Relaxed crystal structures

K3ReH6 (Fm-3m), relaxed in r2SCAN:
{"group": "Fm-3m", "cell": {"a": 8.544}, "sites": [["K", "4a", 0, 0, 0], ["K", "8c", 0.25, 0.25, 0.25], ["Re", "4b", 0.5, 0.5, 0.5], ["H", "24e", 0.2926, 0, 0]]}

KMn2H5 (I222), relaxed in r2SCAN:
{"group": "I222", "cell": {"a": 5.265, "b": 4.765, "c": 9.012}, "sites": [["K", "2b", 0.5, 0, 0], ["Mn", "4i", 0, 0, 0.207], ["H", "2a", 0, 0, 0], ["H", "8k", 0.259, 0.2898, 0.2054]]}

KMn2H5 (P321), relaxed in r2SCAN:
{"group": "P321", "cell": {"a": 4.799, "c": 6.04}, "sites": [["K", "1b", 0, 0, 0.5], ["Mn", "2d", "1/3", "2/3", 0.0892], ["H", "2d", "1/3", "2/3", 0.3705], ["H", "3e", 0.3038, 0, 0]]}

KMnH3 (Cmcm), relaxed in r2SCAN:
{"group": "Cmcm", "cell": {"a": 6.183, "b": 13.779, "c": 3.98}, "sites": [["K", "4c", 0, 0.1662, 0.25], ["Mn", "4c", 0, 0.4236, 0.25], ["H", "4c", 0, 0.553, 0.25], ["H", "8g", 0.2249, 0.3493, 0.25]]}

KCrH3 (P63/mmc), relaxed in r2SCAN:
{"group": "P6_3/mmc", "cell": {"a": 5.757, "c": 5.278}, "sites": [["K", "2c", "1/3", "2/3", 0.25], ["Cr", "2a", 0, 0, 0], ["H", "6h", 0.867, 0.734, 0.25]]}

KVH3 (P63/mmc), relaxed in r2SCAN:
{"group": "P6_3/mmc", "cell": {"a": 5.863, "c": 4.903}, "sites": [["K", "2c", "1/3", "2/3", 0.25], ["V", "2a", 0, 0, 0], ["H", "6h", 0.8604, 0.7208, 0.25]]}

KV2H5 (C2/m), relaxed in r2SCAN:
{"group": "C2/m", "cell": {"a": 5.017, "b": 6.541, "c": 6.255, "beta": 102.85}, "sites": [["K", "2c", 0, 0, 0.5], ["V", "4e", 0.25, 0.25, 0], ["H", "2a", 0, 0, 0], ["H", "8j", 0.0594, 0.3051, 0.2121]]}

KCr2H7 (Amm2), relaxed in r2SCAN:
{"group": "Amm2", "cell": {"a": 5.494, "b": 8.528, "c": 4.587}, "sites": [["K", "2a", 0, 0, 0], ["Cr", "4e", 0.5, 0.145, 0.4371], ["H", "2b", 0.5, 0, 0.1673], ["H", "4c", 0.2889, 0, 0.5568], ["H", "8f", 0.3106, 0.2479, 0.2044]]}

KV2H7 (Amm2), relaxed in r2SCAN:
{"group": "Amm2", "cell": {"a": 5.476, "b": 8.395, "c": 4.601}, "sites": [["K", "2a", 0, 0, 0], ["V", "4e", 0.5, 0.1534, 0.4535], ["H", "2b", 0.5, 0, 0.1761], ["H", "4c", 0.2886, 0, 0.5509], ["H", "8f", 0.2989, 0.254, 0.2065]]}

KTi2H7 (Amm2), relaxed in r2SCAN:
{"group": "Amm2", "cell": {"a": 5.548, "b": 8.439, "c": 4.96}, "sites": [["K", "2a", 0, 0, 0], ["Ti", "4e", 0.5, 0.1604, 0.4758], ["H", "2b", 0.5, 0, 0.2159], ["H", "4c", 0.2792, 0, 0.5405], ["H", "8f", 0.2905, 0.25, 0.2257]]}

KCr2H5 (Imm2), relaxed in r2SCAN:
{"group": "Imm2", "cell": {"a": 3.203, "b": 3.868, "c": 15.081}, "sites": [["K", "2a", 0, 0, 0], ["Cr", "2b", 0, 0.5, 0.2116], ["Cr", "2b", 0, 0.5, 0.7872], ["H", "2a", 0, 0, 0.755], ["H", "2b", 0, 0.5, 0.098], ["H", "2b", 0, 0.5, 0.3247], ["H", "2b", 0, 0.5, 0.672], ["H", "2b", 0, 0.5, 0.9009]]}

KMn2H5 (P-62m), relaxed in r2SCAN:
{"group": "P-62m", "cell": {"a": 5.444, "c": 3.741}, "sites": [["K", "1a", 0, 0, 0], ["Mn", "2d", "1/3", "2/3", 0.5], ["H", "2c", "1/3", "2/3", 0], ["H", "3g", 0.334, 0, 0.5]]}

KMnH3 (P63/mmc), relaxed in HSE06:
{"group": "P6_3/mmc", "cell": {"a": 5.872, "c": 5.176}, "sites": [["K", "2d", "1/3", "2/3", 0.75], ["Mn", "2a", 0, 0, 0], ["H", "6h", 0.1424, 0.2848, 0.25]]}
